Relaxed structures from a DFT study of HfO2 (P21/c); baddeleyite structure, axes a < b < c, β = 100°, in uniaxial strain normal to (010)

They can include metastable forms, forms that only their symmetry keeps from distorting, and reference structures, such as a clean host or a free molecule. Many lattices were held, and may come from another functional.

The crystal (HfO2), relaxed in r2SCAN with its uniaxial tensile strain held at 1.2% and no other strain:
{"group": "P2_1/c", "cell": {"a": 5.109, "b": 5.242, "c": 5.281, "beta": 99.51}, "sites": [["Hf", "4e", 0.2236, 0.5427, 0.2918], ["O", "4e", 0.0514, 0.2415, 0.5209], ["O", "4e", 0.4288, 0.663, 0.6585]]}

The crystal (HfO2), relaxed in r2SCAN with its uniaxial tensile strain held at 3% and no other strain:
{"group": "P2_1/c", "cell": {"a": 5.109, "b": 5.336, "c": 5.281, "beta": 99.51}, "sites": [["Hf", "4e", 0.2237, 0.5444, 0.2911], ["O", "4e", 0.0501, 0.2406, 0.522], ["O", "4e", 0.4287, 0.6611, 0.6598]]}

The crystal (HfO2), relaxed in r2SCAN with its uniaxial tensile strain held at 6% and no other strain:
{"group": "P2_1/c", "cell": {"a": 5.109, "b": 5.491, "c": 5.281, "beta": 99.51}, "sites": [["Hf", "4e", 0.2245, 0.5496, 0.2887], ["O", "4e", 0.0457, 0.2374, 0.5268], ["O", "4e", 0.4297, 0.6588, 0.66]]}

The crystal (HfO2), relaxed in r2SCAN with its uniaxial tensile strain held at 9% and no other strain:
{"group": "P2_1/c", "cell": {"a": 5.109, "b": 5.646, "c": 5.281, "beta": 99.51}, "sites": [["Hf", "4e", 0.2271, 0.5609, 0.2819], ["O", "4e", 0.0363, 0.2293, 0.5414], ["O", "4e", 0.4337, 0.6589, 0.6563]]}

The crystal (HfO2), relaxed in r2SCAN with its uniaxial tensile strain held at 7.5% and no other strain:
{"group": "P2_1/c", "cell": {"a": 5.109, "b": 5.569, "c": 5.281, "beta": 99.51}, "sites": [["Hf", "4e", 0.2746, 0.0541, 0.2141], ["O", "4e", 0.0687, 0.1588, 0.8413], ["O", "4e", 0.4579, 0.7344, 0.9673]]}

The crystal (HfO2), relaxed in r2SCAN with its uniaxial tensile strain held at 12% and no other strain:
{"group": "P2_1/c", "cell": {"a": 5.109, "b": 5.802, "c": 5.281, "beta": 99.51}, "sites": [["Hf", "4e", 0.2332, 0.5736, 0.2703], ["O", "4e", 0.0205, 0.2137, 0.5678], ["O", "4e", 0.4416, 0.6598, 0.6478]]}

The crystal (HfO2), relaxed in r2SCAN with its uniaxial tensile strain held at 10.5% and no other strain:
{"group": "P2_1/c", "cell": {"a": 5.109, "b": 5.724, "c": 5.281, "beta": 99.51}, "sites": [["Hf", "4e", 0.27, 0.0675, 0.2241], ["O", "4e", 0.063, 0.1587, 0.8472], ["O", "4e", 0.4713, 0.7218, 0.9455]]}

The crystal (HfO2), relaxed in r2SCAN with its uniaxial tensile strain held at 9.75% and no other strain:
{"group": "P2_1/c", "cell": {"a": 5.109, "b": 5.685, "c": 5.281, "beta": 99.51}, "sites": [["Hf", "4e", 0.2715, 0.0642, 0.2212], ["O", "4e", 0.0648, 0.1586, 0.8452], ["O", "4e", 0.4674, 0.7255, 0.9519]]}

The crystal (HfO2), relaxed in r2SCAN with its uniaxial tensile strain held at 8.51% and no other strain:
{"group": "P2_1/c", "cell": {"a": 5.109, "b": 5.621, "c": 5.281, "beta": 99.51}, "sites": [["Hf", "4e", 0.2265, 0.5582, 0.2832], ["O", "4e", 0.0385, 0.2311, 0.5387], ["O", "4e", 0.4328, 0.6588, 0.6573]]}

The crystal (HfO2), relaxed in PBEsol with its uniaxial tensile strain held at 1.2% and no other strain:
{"group": "P2_1/c", "cell": {"a": 5.096, "b": 5.24, "c": 5.265, "beta": 99.64}, "sites": [["Hf", "4e", 0.2228, 0.5437, 0.2918], ["O", "4e", 0.052, 0.2412, 0.5198], ["O", "4e", 0.4283, 0.6611, 0.6603]]}

The crystal (HfO2), relaxed in PBEsol with its uniaxial tensile strain held at 3% and no other strain:
{"group": "P2_1/c", "cell": {"a": 5.096, "b": 5.333, "c": 5.265, "beta": 99.64}, "sites": [["Hf", "4e", 0.223, 0.5452, 0.291], ["O", "4e", 0.0508, 0.2404, 0.521], ["O", "4e", 0.4284, 0.6598, 0.661]]}

The crystal (HfO2), relaxed in PBEsol with its uniaxial tensile strain held at 6% and no other strain:
{"group": "P2_1/c", "cell": {"a": 5.096, "b": 5.488, "c": 5.265, "beta": 99.64}, "sites": [["Hf", "4e", 0.2238, 0.5504, 0.2886], ["O", "4e", 0.0465, 0.2373, 0.526], ["O", "4e", 0.4296, 0.6583, 0.6607]]}

The crystal (HfO2), relaxed in PBEsol with its uniaxial tensile strain held at 9% and no other strain:
{"group": "P2_1/c", "cell": {"a": 5.096, "b": 5.644, "c": 5.265, "beta": 99.64}, "sites": [["Hf", "4e", 0.2266, 0.5613, 0.2819], ["O", "4e", 0.0373, 0.2293, 0.5405], ["O", "4e", 0.4341, 0.6592, 0.6562]]}

The crystal (HfO2), relaxed in PBEsol with its uniaxial tensile strain held at 7.5% and no other strain:
{"group": "P2_1/c", "cell": {"a": 5.096, "b": 5.566, "c": 5.265, "beta": 99.64}, "sites": [["Hf", "4e", 0.2249, 0.5548, 0.2859], ["O", "4e", 0.0427, 0.2341, 0.532], ["O", "4e", 0.4313, 0.6583, 0.6592]]}

The crystal (HfO2), relaxed in PBEsol with its uniaxial tensile strain held at 12% and no other strain:
{"group": "P2_1/c", "cell": {"a": 5.096, "b": 5.799, "c": 5.265, "beta": 99.64}, "sites": [["Hf", "4e", 0.2326, 0.5741, 0.2706], ["O", "4e", 0.0218, 0.2139, 0.5664], ["O", "4e", 0.4413, 0.6592, 0.6487]]}

The crystal (HfO2), relaxed in PBEsol with its uniaxial tensile strain held at 8.25% and no other strain:
{"group": "P2_1/c", "cell": {"a": 5.096, "b": 5.605, "c": 5.265, "beta": 99.64}, "sites": [["Hf", "4e", 0.2256, 0.5576, 0.2841], ["O", "4e", 0.0405, 0.232, 0.5359], ["O", "4e", 0.4324, 0.6587, 0.658]]}

The crystal (HfO2), relaxed in RPBE with its uniaxial tensile strain held at 1.2% and no other strain:
{"group": "P2_1/c", "cell": {"a": 5.199, "b": 5.301, "c": 5.393, "beta": 99.74}, "sites": [["Hf", "4e", 0.225, 0.545, 0.2912], ["O", "4e", 0.0484, 0.2422, 0.526], ["O", "4e", 0.4338, 0.6718, 0.6502]]}

The crystal (HfO2), relaxed in RPBE with its uniaxial tensile strain held at 3% and no other strain:
{"group": "P2_1/c", "cell": {"a": 5.199, "b": 5.395, "c": 5.393, "beta": 99.74}, "sites": [["Hf", "4e", 0.2253, 0.5479, 0.2898], ["O", "4e", 0.0462, 0.2403, 0.5286], ["O", "4e", 0.4334, 0.6685, 0.6521]]}

The crystal (HfO2), relaxed in RPBE with its uniaxial tensile strain held at 6% and no other strain:
{"group": "P2_1/c", "cell": {"a": 5.199, "b": 5.552, "c": 5.393, "beta": 99.74}, "sites": [["Hf", "4e", 0.2271, 0.5575, 0.2838], ["O", "4e", 0.0381, 0.2342, 0.5404], ["O", "4e", 0.436, 0.6666, 0.6505]]}

The crystal (HfO2), relaxed in RPBE with its uniaxial tensile strain held at 9% and no other strain:
{"group": "P2_1/c", "cell": {"a": 5.199, "b": 5.709, "c": 5.393, "beta": 99.74}, "sites": [["Hf", "4e", 0.2327, 0.5707, 0.2721], ["O", "4e", 0.0226, 0.22, 0.5645], ["O", "4e", 0.4437, 0.6671, 0.6427]]}

The crystal (HfO2), relaxed in RPBE with its uniaxial tensile strain held at 4.5% and no other strain:
{"group": "P2_1/c", "cell": {"a": 5.199, "b": 5.474, "c": 5.393, "beta": 99.74}, "sites": [["Hf", "4e", 0.2259, 0.5517, 0.2876], ["O", "4e", 0.0431, 0.2382, 0.533], ["O", "4e", 0.4342, 0.6674, 0.6519]]}

The crystal (HfO2), relaxed in RPBE with its uniaxial tensile strain held at 7.5% and no other strain:
{"group": "P2_1/c", "cell": {"a": 5.199, "b": 5.631, "c": 5.393, "beta": 99.74}, "sites": [["Hf", "4e", 0.2295, 0.5642, 0.2782], ["O", "4e", 0.031, 0.2276, 0.5517], ["O", "4e", 0.4389, 0.666, 0.6477]]}

The crystal (HfO2), relaxed in RPBE with its uniaxial tensile strain held at 6.57% and no other strain:
{"group": "P2_1/c", "cell": {"a": 5.199, "b": 5.582, "c": 5.393, "beta": 99.74}, "sites": [["Hf", "4e", 0.228, 0.5599, 0.2815], ["O", "4e", 0.0355, 0.2318, 0.545], ["O", "4e", 0.4371, 0.6664, 0.6495]]}
